Relaxed structures from a DFT study of an O vacancy holding one H in amorphous In2O3

They can include metastable forms and reference structures, such as a clean host or a free molecule. Learned potentials proposed many of the starting structures, and made any amorphous part.

A periodic cell (72 In and 108 O atoms), relaxed in r2SCAN:
180
Lattice="13.4625 0 0 0 13.4625 0 0 0 13.4625" pbc="T T T"
In 5.396 3.225 0.111
O 4.06 8.289 0.069
O 11.743 6.822 0.224
O 7.303 6.981 0.175
In 0.707 2.904 0.274
O 12.47 9.489 0.298
In 6.878 13.366 0.447
O 2.987 10.976 0.56
O 9.596 4.484 0.662
O 1.106 7.158 0.679
In 4.923 10.289 0.744
O 12.526 4.183 0.778
In 5.36 6.676 0.843
In 8.409 10.62 0.843
In 12.415 0.085 0.863
O 10.859 1.604 0.927
O 5.348 1.277 0.991
O 8.137 1.531 1.138
O 0.266 11.896 1.159
In 10.819 8.342 1.252
O 2.489 3.243 1.517
O 6.642 4.174 1.47
O 2.922 0.238 1.628
In 8.206 5.774 1.603
O 3.448 6.204 1.639
In 12.961 6.053 1.783
O 5.755 11.98 1.762
In 2.637 8.226 1.887
O 8.358 12.37 1.898
O 0.03 1.759 1.957
In 9.672 0.404 2.327
In 2.105 11.8 2.322
In 12.867 10.174 2.367
In 11.685 2.875 2.463
O 9.628 7.125 2.51
O 4.593 9.176 2.574
In 7.825 2.887 2.709
O 1.448 9.796 2.681
O 10.667 10.017 2.661
In 4.738 0.179 2.815
O 6.297 6.481 2.77
O 12.615 7.961 2.815
O 7.774 9.758 2.787
In 1.936 1.695 2.94
In 2.809 4.732 2.949
O 11.502 13.02 2.901
O 0.941 5.635 3.184
O 11.873 4.77 3.443
O 9.771 2.194 3.469
O 8.356 4.814 3.581
In 6.327 8.381 3.553
In 7.102 11.647 3.642
O 1.307 13.289 3.701
O 3.656 11.762 3.782
O 6.445 0.154 3.944
O 6.3 2.945 4.065
O 2.603 7.901 4.091
In 9.515 8.629 4.06
In 0.525 7.672 4.34
O 3.616 1.245 4.367
O 1.878 3.329 4.377
In 6.343 5.017 4.427
In 10.132 5.46 4.359
O 12.865 11.175 4.393
In 10.743 11.498 4.389
O 12.466 2.141 4.482
O 4.2 4.925 4.499
In 12.945 0.02 4.581
In 3.824 9.744 4.609
O 8.849 12.359 4.638
In 0.093 4.36 4.805
O 7.792 7.907 4.987
O 5.911 10.585 5.167
O 10.668 7.171 5.257
O 5.045 8.01 5.31
In 2.789 12.916 5.292
In 6.581 1.517 5.505
In 3.435 6.561 5.612
O 10.195 9.909 5.605
In 10.722 1.969 5.669
O 1.016 6.164 5.719
In 3.304 2.959 5.904
O 11.244 13.214 5.867
O 10.319 4.079 6.01
O 13.185 8.694 6.067
O 2.459 10.38 6.105
O 8.645 1.695 6.192
In 0.325 10.714 6.307
O 0.922 12.782 6.33
O 6.897 4.593 6.468
In 6.753 8.858 6.512
In 8.734 12.905 6.633
O 13.106 4.002 6.745
O 5.092 2.296 6.836
In 11.133 8.483 6.794
O 6.707 13.428 6.993
O 2.011 1.848 7.134
O 3.953 12.843 7.06
O 3.756 4.863 7.156
In 5.747 11.558 7.227
In 8.621 3.744 7.263
O 2.819 7.529 7.302
O 7.702 10.664 7.388
In 0.635 7.221 7.523
O 11.561 1.754 7.731
In 11.54 4.946 7.675
O 5.012 9.729 7.855
In 5.508 4.089 8.036
In 2.945 9.536 8.049
In 0.257 2.547 8.122
O 12.055 6.945 8.095
O 12.661 11.171 8.084
In 11.744 13.1 8.125
In 2.039 13.322 8.12
O 6.911 7.65 8.171
O 9.607 5.333 8.325
O 9.745 12.448 8.318
In 5.19 0.699 8.379
O 10.075 8.723 8.583
O 1.025 8.955 8.636
O 8.895 2.507 8.933
O 1.165 5.706 8.867
In 3.146 6.126 8.91
O 0.212 0.437 8.963
In 9.098 10.513 9.008
O 2.27 11.378 9.171
In 8.204 6.517 9.278
O 12.309 3.838 9.36
O 7.022 4.724 9.422
O 5.617 2.366 9.522
O 5.672 12.299 9.457
O 3.411 0.655 9.58
In 5.801 8.76 9.604
O 3.885 7.908 9.73
In 10.789 2.453 9.79
In 0.233 10.388 9.829
O 1.375 2.92 9.943
O 4.203 4.636 9.941
In 11.195 7.523 9.998
O 11.358 0.54 10.423
In 7.493 2.646 10.411
In 3.381 2.654 10.373
O 7.542 9.765 10.405
In 0.432 4.784 10.532
In 3.773 12.127 10.524
O 10.076 11.168 10.756
O 6.556 7.19 10.899
In 0.001 0.327 10.994
O 9.386 7.067 10.957
O 12.289 9.017 10.952
O 4.616 10.183 11.059
In 5.843 5.275 11.167
O 12.414 6.162 11.235
In 6.519 11.319 11.399
O 13.16 11.723 11.391
O 1.924 6.881 11.528
O 10.476 3.476 11.632
In 3.223 8.589 11.586
In 9.789 13.059 11.583
O 8.591 1.319 11.658
O 1.4 9.575 11.728
O 2.277 12.916 11.868
O 6.862 3.652 12.093
In 7.979 8.272 12.104
O 3.879 2.341 12.343
In 11.38 10.533 12.255
O 1.327 4.287 12.376
In 0.041 7.869 12.389
O 5.221 12.718 12.36
O 8.037 12.19 12.601
In 11.163 5.084 12.716
O 0.072 1.146 12.813
In 1.272 11.313 12.836
O 4.62 5.232 12.901
In 3.672 0.441 13.162
In 9.321 2.614 13.175
In 2.523 5.754 13.166
O 9.591 9.288 13.229
O 6.724 9.88 13.191
O 10.959 12.394 13.242

A periodic cell (1 H, 72 In and 107 O atoms, charge +1), relaxed in r2SCAN:
180
Lattice="13.4625 0 0 0 13.4625 0 0 0 13.4625" pbc="T T T"
In 5.399 3.25 0.144
O 11.703 6.949 0.162
O 7.288 7.11 0.277
O 12.449 9.624 0.284
O 12.492 4.333 0.5
In 6.974 13.389 0.515
O 9.559 4.612 0.58
O 1.075 7.319 0.629
In 4.872 10.404 0.612
O 2.78 10.649 0.737
In 12.465 0.167 0.797
In 5.291 6.763 0.76
In 8.332 10.63 0.826
O 5.391 1.199 0.876
O 10.95 1.715 0.892
H 2.959 3.226 0.959
O 8.215 1.561 1.138
O 0.256 11.962 1.154
In 10.818 8.398 1.281
O 6.725 4.105 1.462
O 2.926 0.21 1.621
In 8.127 5.772 1.611
O 3.398 6.369 1.608
O 0.282 2.088 1.745
In 12.957 6.124 1.684
O 3.387 3.166 1.832
In 2.628 8.434 1.755
O 5.769 11.988 1.769
O 8.394 12.376 1.903
In 9.75 0.435 2.202
In 11.832 2.958 2.358
In 12.775 10.295 2.35
In 2.039 11.814 2.371
O 4.622 9.252 2.497
O 9.64 7.156 2.608
O 10.585 10.125 2.603
O 6.221 6.43 2.743
In 4.723 0.221 2.79
In 7.843 2.861 2.766
O 12.532 8.001 2.808
O 7.697 9.764 2.771
O 11.549 13.043 2.804
In 1.97 1.749 2.939
O 1.289 9.804 2.863
In 2.912 4.919 2.975
O 0.982 5.731 3.063
O 11.883 4.85 3.291
O 9.782 2.172 3.421
In 6.252 8.325 3.509
O 8.349 4.835 3.571
In 7.019 11.664 3.643
O 1.278 13.351 3.679
O 3.635 11.811 3.766
O 6.416 0.189 3.93
In 9.322 8.814 3.915
O 6.26 2.945 4.053
O 2.701 7.996 4.052
In 0.609 7.915 4.238
O 12.449 2.151 4.348
O 1.886 3.442 4.307
In 10.14 5.558 4.256
O 3.577 1.265 4.399
In 6.345 5.005 4.446
O 12.794 11.261 4.394
In 10.688 11.55 4.411
In 12.906 0.077 4.534
O 4.22 5.019 4.552
In 3.849 9.804 4.556
In 0.142 4.601 4.673
O 8.758 12.225 4.702
O 7.786 7.902 4.955
O 5.844 10.639 5.194
O 5.072 8.06 5.316
In 2.776 12.929 5.308
In 6.453 1.53 5.525
In 10.621 2.006 5.485
O 10.251 9.785 5.476
O 1.135 6.344 5.627
In 3.447 6.668 5.642
O 11.003 6.702 5.691
O 11.181 13.247 5.79
In 3.234 3.058 5.908
O 10.162 4.051 5.874
O 2.411 10.491 6.032
O 8.553 1.658 6.134
O 13.241 8.796 6.063
In 0.273 10.846 6.271
O 0.886 12.923 6.325
O 12.954 4.168 6.511
O 6.839 4.502 6.472
In 6.749 8.836 6.519
In 8.633 12.977 6.629
O 4.948 2.255 6.846
In 11.184 8.482 6.756
O 6.598 13.416 7.019
O 3.784 4.891 7.116
O 3.852 12.857 7.142
In 8.589 3.714 7.235
O 1.912 2.087 7.278
In 11.392 5.238 7.32
In 5.692 11.534 7.265
O 2.919 7.609 7.418
O 7.634 10.637 7.392
In 0.691 7.29 7.48
O 11.461 1.795 7.572
In 13.442 2.635 7.811
O 4.942 9.694 7.901
In 2.873 9.714 7.955
In 1.945 0.008 8.149
In 5.469 3.98 8.058
O 12.65 11.263 8.07
In 11.653 13.171 8.08
O 12.153 7.053 8.171
O 6.929 7.626 8.172
O 9.589 5.295 8.346
O 9.698 12.43 8.251
In 5.099 0.682 8.446
O 10.069 8.775 8.518
O 1.192 5.585 8.633
O 1.106 8.926 8.748
In 3.157 6.008 8.841
O 8.854 2.512 8.921
O 0.126 0.645 8.962
In 9.042 10.521 8.991
O 2.135 11.473 9.125
O 12.353 3.89 9.167
In 8.186 6.454 9.34
O 6.912 4.746 9.422
O 5.704 2.289 9.505
O 5.547 12.28 9.539
In 5.759 8.63 9.618
O 3.285 0.738 9.67
In 10.768 2.619 9.693
In 0.18 10.402 9.804
O 4.074 4.405 9.88
In 11.155 7.623 9.952
O 4.231 7.2 10.146
O 11.219 0.622 10.296
In 7.486 2.753 10.44
In 0.314 5.029 10.363
O 7.507 9.742 10.377
In 3.191 2.648 10.548
In 3.646 11.985 10.545
O 9.991 11.236 10.742
O 4.433 9.954 10.814
O 6.744 7.133 10.909
O 12.219 9.108 10.946
In 13.243 0.324 10.956
O 9.478 7.003 11.034
O 1.221 3.28 11.059
In 5.61 5.377 11.088
O 12.342 6.257 11.183
In 6.472 11.27 11.353
O 13.123 11.728 11.378
O 10.406 3.578 11.54
O 1.706 6.632 11.511
In 3.132 8.362 11.519
In 9.69 13.146 11.524
O 8.526 1.404 11.728
O 1.381 9.498 11.687
O 2.252 12.798 11.944
O 6.701 3.762 12.043
In 8.016 8.268 12.122
In 11.301 10.622 12.248
In 13.406 7.932 12.381
O 3.73 2.337 12.515
O 4.944 12.238 12.48
O 7.943 12.243 12.549
In 10.965 5.294 12.568
O 0.001 1.2 12.727
O 4.513 5.254 12.908
In 1.2 11.212 12.856
In 3.678 0.361 13.149
O 6.705 9.885 13.13
In 9.36 2.704 13.17
O 9.58 9.335 13.245
O 10.934 12.543 13.168
In 0.646 3.124 13.254
In 2.313 5.584 13.265
O 4.07 8.357 13.415

A periodic cell (1 H, 72 In and 107 O atoms, charge +1), relaxed in HSE06:
180
Lattice="13.4625 0 0 0 13.4625 0 0 0 13.4625" pbc="T T T"
In 5.411 3.242 0.113
O 11.738 6.935 0.194
O 7.285 7.103 0.26
O 12.406 9.617 0.291
O 9.553 4.604 0.541
O 12.539 4.331 0.571
In 4.872 10.408 0.621
In 6.99 13.381 0.557
In 5.292 6.761 0.739
O 1.084 7.336 0.654
In 12.466 0.151 0.785
O 2.788 10.657 0.75
O 5.409 1.193 0.873
In 8.317 10.603 0.856
O 10.985 1.715 0.953
H 2.958 3.248 0.988
O 8.252 1.547 1.124
O 0.259 11.953 1.132
In 10.811 8.388 1.269
O 6.742 4.087 1.429
O 2.945 0.2 1.623
In 8.129 5.765 1.584
O 3.412 6.371 1.606
In 12.997 6.149 1.727
O 0.316 2.076 1.753
In 2.636 8.435 1.764
O 5.777 11.985 1.787
O 3.384 3.162 1.855
O 8.412 12.362 1.899
In 9.761 0.426 2.228
In 12.761 10.294 2.338
In 11.9 2.937 2.403
In 2.028 11.817 2.37
O 4.621 9.258 2.504
O 9.643 7.149 2.592
O 10.587 10.096 2.608
In 7.852 2.858 2.738
O 6.242 6.429 2.724
In 4.72 0.206 2.796
O 12.552 7.995 2.833
O 1.269 9.817 2.844
O 7.681 9.762 2.783
O 11.545 12.998 2.782
In 1.982 1.745 2.954
In 2.944 4.917 2.976
O 1.022 5.706 3.068
O 11.916 4.829 3.322
O 9.735 2.13 3.45
O 8.365 4.834 3.542
In 6.231 8.31 3.506
In 7.016 11.661 3.662
O 1.265 13.348 3.672
O 3.606 11.809 3.778
O 6.398 0.177 3.942
In 9.303 8.786 3.898
O 6.292 2.937 4.042
O 2.688 8.031 4.051
In 10.157 5.516 4.249
O 12.409 2.087 4.348
O 1.906 3.45 4.335
In 0.611 7.987 4.262
O 3.56 1.246 4.387
In 6.356 4.986 4.424
O 12.781 11.241 4.403
In 10.677 11.515 4.425
In 12.888 0.038 4.512
O 4.249 5.105 4.532
In 3.849 9.824 4.56
In 0.189 4.659 4.7
O 8.753 12.199 4.718
O 7.754 7.93 4.952
O 5.831 10.665 5.21
O 5.054 8.101 5.314
In 2.763 12.935 5.31
O 10.24 9.743 5.447
In 6.467 1.531 5.523
In 10.594 1.965 5.491
O 1.125 6.399 5.63
In 3.442 6.704 5.629
O 10.979 6.684 5.682
O 11.182 13.212 5.777
In 3.202 3.032 5.941
O 10.166 4.019 5.871
O 2.392 10.467 6.036
O 13.226 8.816 6.083
O 8.544 1.63 6.175
In 0.268 10.859 6.284
O 0.897 12.917 6.324
O 6.847 4.473 6.448
O 12.952 4.181 6.501
In 6.734 8.868 6.511
In 8.595 12.944 6.64
In 11.174 8.461 6.735
O 4.932 2.245 6.806
O 6.573 13.406 7.014
O 3.783 4.867 7.102
O 3.827 12.863 7.145
In 8.6 3.739 7.234
O 1.87 2.075 7.269
In 11.38 5.239 7.307
In 5.669 11.541 7.276
O 2.915 7.597 7.418
O 7.614 10.655 7.405
In 0.685 7.306 7.497
O 11.469 1.758 7.553
In 13.407 2.616 7.775
In 2.863 9.712 7.949
O 4.919 9.716 7.912
In 5.479 3.961 8.028
O 12.68 11.295 8.086
In 11.641 13.158 8.07
In 1.929 0.009 8.165
O 12.145 7.043 8.167
O 6.915 7.683 8.17
O 9.695 12.413 8.236
O 9.556 5.372 8.274
In 5.074 0.686 8.435
O 10.134 8.844 8.5
O 1.193 5.627 8.666
O 1.104 8.947 8.74
In 3.167 5.98 8.816
O 8.917 2.622 8.949
O 0.128 0.654 8.988
In 9.03 10.518 8.996
O 12.347 3.878 9.138
O 2.14 11.479 9.131
In 8.148 6.48 9.311
O 5.828 2.279 9.377
O 6.884 4.784 9.398
O 3.281 0.8 9.648
In 5.729 8.637 9.624
O 5.517 12.299 9.556
In 10.803 2.605 9.733
In 0.186 10.405 9.81
O 4.067 4.363 9.862
In 11.151 7.645 9.943
O 4.195 7.187 10.132
O 11.209 0.599 10.278
In 0.274 5.037 10.349
In 7.505 2.77 10.424
O 7.472 9.77 10.376
In 3.646 11.959 10.546
In 3.119 2.665 10.576
O 4.402 9.933 10.807
O 9.97 11.23 10.757
O 6.697 7.147 10.91
O 9.415 7.114 10.929
In 13.203 0.309 10.963
O 12.231 9.104 10.955
O 1.188 3.323 11.085
In 5.585 5.378 11.062
O 12.314 6.254 11.191
In 6.472 11.291 11.366
O 13.143 11.721 11.382
In 3.123 8.345 11.531
In 9.678 13.141 11.518
O 10.58 3.524 11.61
O 1.683 6.649 11.559
O 8.609 1.458 11.686
O 1.384 9.499 11.709
O 2.289 12.791 11.945
O 6.654 3.753 11.988
In 7.99 8.277 12.104
In 11.302 10.622 12.24
In 13.415 7.935 12.398
O 3.754 2.307 12.499
O 4.933 12.203 12.493
O 7.917 12.3 12.531
O 13.456 1.2 12.722
In 11.077 5.231 12.653
O 4.514 5.255 12.898
In 1.234 11.223 12.851
O 6.707 9.908 13.14
O 10.957 12.557 13.125
In 3.704 0.347 13.157
In 9.438 2.675 13.18
In 0.66 3.116 13.279
In 2.31 5.582 13.284
O 9.555 9.329 13.259
O 4.075 8.362 13.42

A periodic cell (1 H, 72 In and 107 O atoms, charge +1), relaxed in r2SCAN:
180
Lattice="13.4625 0 0 0 13.4625 0 0 0 13.4625" pbc="T T T"
In 5.378 3.244 0.036
O 3.996 8.343 0.083
In 0.508 2.959 0.205
O 11.688 6.853 0.21
O 7.276 7.118 0.275
O 12.445 9.506 0.3
In 6.941 13.42 0.442
O 9.489 4.61 0.531
O 3.074 11.308 0.468
O 1.066 7.062 0.719
In 4.883 10.322 0.735
In 12.385 0.08 0.85
In 5.333 6.703 0.839
In 8.347 10.65 0.83
O 5.359 1.258 0.889
O 12.432 4.195 0.856
O 10.879 1.621 0.974
O 8.177 1.587 1.143
O 0.261 11.921 1.113
O 2.282 3.768 1.18
In 10.793 8.377 1.272
O 6.583 4.19 1.45
O 2.902 0.419 1.627
In 8.156 5.811 1.63
O 3.479 6.282 1.721
O 5.763 12.023 1.716
In 12.859 6.035 1.806
O 0.06 1.797 1.938
In 2.606 8.214 1.895
O 8.367 12.408 1.876
In 12.882 10.185 2.346
In 2.1 11.893 2.267
In 9.658 0.442 2.385
In 11.688 2.902 2.51
O 9.621 7.144 2.535
O 1.493 9.868 2.508
O 4.596 9.205 2.561
In 7.782 2.916 2.694
O 10.666 10.036 2.678
In 4.745 0.233 2.771
O 6.273 6.484 2.792
O 12.622 7.999 2.821
O 7.76 9.797 2.781
O 11.504 13.048 2.903
In 1.87 1.702 2.966
In 2.741 4.827 2.973
O 0.868 5.706 3.25
O 9.761 2.239 3.498
O 11.835 4.801 3.506
In 6.336 8.397 3.539
O 8.331 4.821 3.578
In 7.082 11.675 3.635
O 3.66 11.812 3.716
O 1.281 13.286 3.692
O 6.449 0.194 3.902
O 6.253 2.948 4.047
O 2.559 7.978 4.114
In 9.527 8.65 4.083
O 3.581 1.275 4.341
O 1.856 3.35 4.293
In 6.301 5.019 4.425
In 10.083 5.487 4.395
In 0.489 7.662 4.379
O 12.862 11.182 4.355
In 10.735 11.511 4.369
O 12.474 2.165 4.489
O 4.148 4.936 4.507
In 12.925 0.045 4.586
In 3.837 9.782 4.554
O 8.848 12.387 4.61
In 0.078 4.394 4.826
O 7.798 7.913 4.978
O 5.881 10.592 5.152
O 10.697 7.19 5.273
O 5.04 8.015 5.293
In 2.802 12.911 5.264
In 6.593 1.529 5.496
In 3.422 6.61 5.642
O 10.224 9.933 5.622
In 10.728 2.015 5.697
O 1.104 6.199 5.778
In 3.312 2.988 5.865
O 11.234 13.23 5.874
O 10.302 4.114 6.049
O 2.424 10.427 6.029
O 13.226 8.723 6.136
O 8.647 1.709 6.206
In 0.284 10.777 6.249
O 0.914 12.83 6.301
O 6.889 4.546 6.443
In 6.735 8.775 6.536
In 8.771 12.965 6.606
O 13.104 4.019 6.749
O 5.072 2.249 6.811
In 11.136 8.502 6.816
O 6.714 13.376 6.938
O 3.945 12.799 7.037
O 3.782 4.853 7.109
O 2.017 1.929 7.155
In 5.767 11.491 7.224
In 8.611 3.78 7.313
O 2.929 7.565 7.423
O 7.679 10.562 7.388
In 0.69 7.264 7.573
O 11.569 1.777 7.741
In 11.552 4.98 7.685
O 4.976 9.653 7.89
In 5.513 4.005 8.02
In 2.906 9.665 7.952
O 12.094 6.982 8.091
O 12.667 11.162 8.066
In 2.035 13.369 8.077
In 0.273 2.601 8.175
O 6.917 7.588 8.199
In 11.735 13.122 8.163
O 9.738 12.424 8.292
In 5.226 0.635 8.352
O 9.635 5.364 8.376
O 10.038 8.692 8.612
O 1.171 5.665 8.822
O 1.178 8.865 8.846
In 3.166 5.995 8.866
O 0.225 0.472 8.96
O 8.917 2.533 8.958
In 9.06 10.506 9.004
O 2.21 11.406 9.116
O 12.329 3.877 9.365
O 6.992 4.721 9.379
In 8.227 6.482 9.358
O 5.655 12.207 9.402
O 3.426 0.609 9.54
O 5.694 2.266 9.494
In 5.782 8.654 9.633
In 10.815 2.47 9.804
In 0.207 10.368 9.802
O 4.177 4.442 9.852
In 11.229 7.563 9.972
O 1.363 2.964 10.069
O 4.256 7.235 10.162
O 11.373 0.527 10.397
In 3.398 2.548 10.358
In 7.506 2.711 10.436
O 7.534 9.725 10.417
In 0.437 4.865 10.545
In 3.738 12.059 10.484
O 10.045 11.178 10.745
O 6.81 7.126 10.906
O 4.493 9.998 10.897
In 0.067 0.284 10.995
O 12.289 9.043 10.957
In 5.664 5.39 11.061
O 9.565 6.913 11.138
O 12.416 6.214 11.215
In 6.483 11.283 11.358
O 13.17 11.673 11.379
O 10.48 3.546 11.603
O 1.829 6.546 11.621
In 3.181 8.356 11.574
In 9.765 13.084 11.555
O 8.613 1.378 11.706
O 2.17 12.922 11.785
O 1.418 9.414 11.853
O 6.724 3.766 12.002
In 8.017 8.289 12.15
In 11.364 10.554 12.244
O 5.086 12.628 12.193
H 0.974 4.202 12.344
O 3.77 2.321 12.373
In 10.763 5.417 12.449
In 13.44 7.833 12.464
O 7.981 12.222 12.554
O 13.436 1.179 12.785
In 1.277 11.248 12.813
O 4.552 5.275 12.894
In 3.629 0.357 13.124
In 9.441 2.65 13.198
O 9.572 9.33 13.242
O 6.672 9.914 13.156
O 10.937 12.414 13.21
In 2.454 5.552 13.358

A periodic cell (1 H, 72 In and 107 O atoms, charge +1), relaxed in HSE06:
180
Lattice="13.4625 0 0 0 13.4625 0 0 0 13.4625" pbc="T T T"
In 5.404 3.245 0.017
O 4.002 8.341 0.09
In 0.484 2.972 0.221
O 11.695 6.84 0.214
O 7.258 7.131 0.272
O 12.409 9.501 0.3
O 9.458 4.651 0.451
O 3.059 11.255 0.502
In 6.954 13.426 0.495
O 1.061 7.078 0.733
In 12.415 0.075 0.846
In 5.325 6.704 0.834
In 4.882 10.324 0.758
O 5.371 1.262 0.887
In 8.312 10.645 0.853
O 10.925 1.631 0.986
O 12.454 4.181 0.969
O 8.217 1.595 1.108
O 0.263 11.901 1.101
O 2.259 3.815 1.152
In 10.771 8.375 1.238
O 6.61 4.174 1.433
O 2.913 0.403 1.63
In 8.156 5.818 1.611
O 3.479 6.293 1.723
O 5.763 12.03 1.721
In 12.867 6.047 1.825
O 0.088 1.774 1.941
In 2.609 8.221 1.899
O 8.38 12.413 1.883
In 9.691 0.447 2.339
In 12.864 10.159 2.348
In 2.086 11.867 2.274
O 9.601 7.168 2.491
O 1.465 9.849 2.515
In 11.731 2.874 2.568
O 4.598 9.203 2.571
In 7.82 2.919 2.665
O 10.664 10.008 2.679
In 4.734 0.215 2.773
O 6.277 6.471 2.786
O 12.623 7.984 2.848
O 7.706 9.815 2.768
O 11.494 13.017 2.891
In 1.862 1.662 2.993
In 2.734 4.828 2.961
O 0.881 5.719 3.264
O 9.761 2.225 3.472
In 6.33 8.378 3.534
O 8.349 4.827 3.555
O 11.859 4.776 3.572
In 7.074 11.665 3.665
O 3.64 11.792 3.721
O 1.269 13.251 3.693
O 6.408 0.161 3.929
O 6.307 2.918 4.026
O 2.573 7.984 4.118
In 9.543 8.607 4.073
O 3.553 1.251 4.339
O 1.859 3.348 4.286
In 6.295 4.975 4.391
In 10.092 5.417 4.426
In 0.516 7.681 4.38
O 12.842 11.167 4.365
In 10.716 11.488 4.369
O 12.453 2.096 4.504
O 4.151 4.959 4.482
In 12.911 -0.001 4.579
In 3.849 9.778 4.568
O 8.829 12.326 4.656
In 0.116 4.439 4.855
O 7.788 7.975 4.97
O 5.865 10.609 5.188
O 10.637 7.142 5.285
O 5.044 8.029 5.296
In 2.798 12.886 5.268
In 6.609 1.515 5.494
In 3.439 6.618 5.639
O 10.245 9.886 5.59
In 10.734 1.967 5.731
O 1.113 6.22 5.784
In 3.288 2.961 5.874
O 11.236 13.203 5.875
O 2.417 10.405 6.03
O 10.302 4.063 6.071
O 13.219 8.717 6.13
O 8.654 1.671 6.219
In 0.28 10.769 6.253
O 0.931 12.811 6.301
O 6.889 4.511 6.416
In 6.737 8.812 6.532
In 8.743 12.929 6.63
O 5.061 2.24 6.773
O 13.095 4.029 6.753
In 11.132 8.468 6.793
O 6.7 13.375 6.949
O 3.928 12.803 7.042
O 3.787 4.838 7.096
O 1.992 1.929 7.158
In 8.608 3.795 7.31
In 5.754 11.5 7.252
O 2.937 7.555 7.424
O 7.674 10.591 7.413
In 0.692 7.271 7.575
In 11.536 4.977 7.692
O 11.592 1.751 7.752
In 2.907 9.666 7.946
O 4.967 9.662 7.902
In 5.513 3.983 7.997
O 12.093 6.974 8.083
O 12.699 11.193 8.074
In 2.027 13.371 8.082
In 0.254 2.594 8.171
O 6.946 7.653 8.206
In 11.738 13.116 8.166
In 5.206 0.64 8.341
O 9.61 5.423 8.31
O 9.749 12.412 8.291
O 10.094 8.751 8.599
In 3.175 5.98 8.85
O 1.166 8.899 8.803
O 1.181 5.716 8.858
O 0.239 0.478 8.988
O 8.96 2.619 8.976
In 9.059 10.512 9.02
O 2.223 11.413 9.121
O 12.311 3.881 9.35
In 8.206 6.485 9.345
O 5.756 2.265 9.426
O 6.968 4.745 9.352
O 5.633 12.223 9.408
O 3.423 0.64 9.536
In 5.772 8.659 9.638
In 10.829 2.464 9.842
O 4.175 4.419 9.834
In 0.215 10.378 9.797
O 1.349 3.008 10.044
In 11.239 7.604 9.955
O 4.252 7.22 10.162
O 11.378 0.521 10.399
In 3.352 2.562 10.367
In 7.514 2.717 10.417
O 7.514 9.745 10.435
In 0.407 4.879 10.536
In 3.731 12.064 10.482
O 10.023 11.189 10.77
O 6.808 7.123 10.9
O 4.482 9.981 10.884
In 0.048 0.268 11.011
In 5.645 5.392 11.042
O 12.297 9.064 10.958
O 9.567 6.939 11.102
O 12.411 6.253 11.198
In 6.467 11.3 11.372
O 13.19 11.665 11.381
O 10.61 3.562 11.64
In 3.189 8.35 11.584
In 9.763 13.093 11.564
O 8.719 1.447 11.654
O 1.828 6.557 11.654
O 2.177 12.919 11.805
O 1.426 9.406 11.865
O 6.696 3.764 11.954
In 7.987 8.305 12.148
In 11.371 10.573 12.239
O 5.032 12.597 12.184
H 0.9 4.206 12.335
O 3.8 2.313 12.356
In 10.731 5.478 12.401
In 13.445 7.838 12.472
O 7.946 12.286 12.545
O 13.446 1.189 12.785
In 1.3 11.243 12.811
O 4.56 5.278 12.895
In 3.636 0.371 13.125
In 9.525 2.669 13.194
O 9.53 9.343 13.246
O 6.656 9.946 13.161
O 10.962 12.437 13.19
In 2.456 5.574 13.369
